Relaxed structures from a DFT study of the gas-phase protolysis Ru(C2H5)Cp(CO)2 + N2H4 → Ru(NH2NH)(C2H5)(CO)2 + CpH

They can include metastable forms and fragments. Learned potentials proposed many of the starting structures.

A free molecule (4 C, 8 H, 2 N, 2 O and 1 Ru atoms, singlet), relaxed in ωB97X-D3(BJ):
17
pbc="F F F"
Ru -0.306 0.699 -0.824
C 0.34 -0.552 0.684
H 1.082 -1.22 0.21
H 0.888 0.104 1.387
C -0.674 -1.384 1.457
H -1.43 -0.753 1.95
H -1.207 -2.09 0.802
H -0.179 -1.98 2.244
C -1.53 1.493 0.384
O -2.241 2.002 1.128
C -1.57 -0.548 -1.385
O -2.326 -1.336 -1.741
N 1.332 0.593 -1.96
H 1.992 -0.179 -1.947
N 1.637 1.518 -0.914
H 1.894 2.432 -1.265
H 2.296 1.201 -0.21

The products' complex (9 C, 14 H, 2 N, 2 O and 1 Ru atoms, singlet), relaxed in ωB97X-D3(BJ):
28
pbc="F F F"
Ru -0.294 -0.333 0.273
C 0.374 -1.924 1.478
H 0.852 -1.469 2.368
H 1.179 -2.445 0.927
C -0.634 -2.967 1.963
H -1.433 -2.516 2.573
H -1.121 -3.49 1.124
H -0.147 -3.739 2.586
C -0.904 1.126 -1.683
H -1.763 0.572 -2.061
C 0.306 1.44 -2.529
H -0.026 1.816 -3.515
C 0.994 2.526 -1.749
H 1.947 2.97 -2.043
C 0.265 2.847 -0.661
H 0.498 3.621 0.074
C -0.927 1.974 -0.6
H -1.785 2.161 0.045
C -1.167 -1.595 -0.795
O -1.663 -2.392 -1.456
C -1.79 -0.111 1.411
O -2.668 0.029 2.138
N 1.474 0.588 0.88
H 1.96 0.207 1.683
H 1.651 1.579 0.758
N 1.651 -0.111 -0.35
H 2.204 -0.937 -0.139
H 0.964 0.575 -2.699
